Relaxed structures from a DFT study of gaseous HfCl2(OMe); name: dichloro(methoxo)hafnium

They can include metastable forms and fragments. An ion may have rearranged or come apart. Learned potentials proposed many of the starting structures.

The neutral form of HfCl2(OMe) (1 C, 2 Cl, 3 H, 1 Hf and 1 O atoms, doublet), relaxed in ωB97X-D3(BJ):
8
pbc="F F F"
Hf -1.695 -0.186 -0.372
Cl -2.299 -0.692 -2.587
Cl -3.239 0.053 1.385
C 1.504 0.17 0.328
O 0.139 0.025 0.024
H 1.809 1.207 0.166
H 1.682 -0.096 1.373
H 2.099 -0.482 -0.316

The cation of HfCl2(OMe) (1 C, 2 Cl, 3 H, 1 Hf and 1 O atoms, charge +1, singlet), relaxed in ωB97X-D3(BJ):
8
pbc="F F F"
Hf -1.728 0.379 -0.433
Cl -2.12 -0.818 -2.331
Cl -2.948 -0.37 1.339
C 1.439 0.146 0.304
O 0.06 0.38 -0.03
H 1.94 1.112 0.354
H 1.478 -0.356 1.27
H 1.881 -0.474 -0.474

The anion of HfCl2(OMe) (1 C, 2 Cl, 3 H, 1 Hf and 1 O atoms, charge -1, singlet), relaxed in ωB97X-D3(BJ):
8
pbc="F F F"
Hf -0.956 1.473 -0.248
Cl -2.975 1.243 -1.539
Cl -0.059 3.47 0.75
C 0.821 -1.273 0.213
O 0.074 -0.122 0.023
H 0.259 -2.007 0.806
H 1.756 -1.05 0.744
H 1.079 -1.734 -0.75
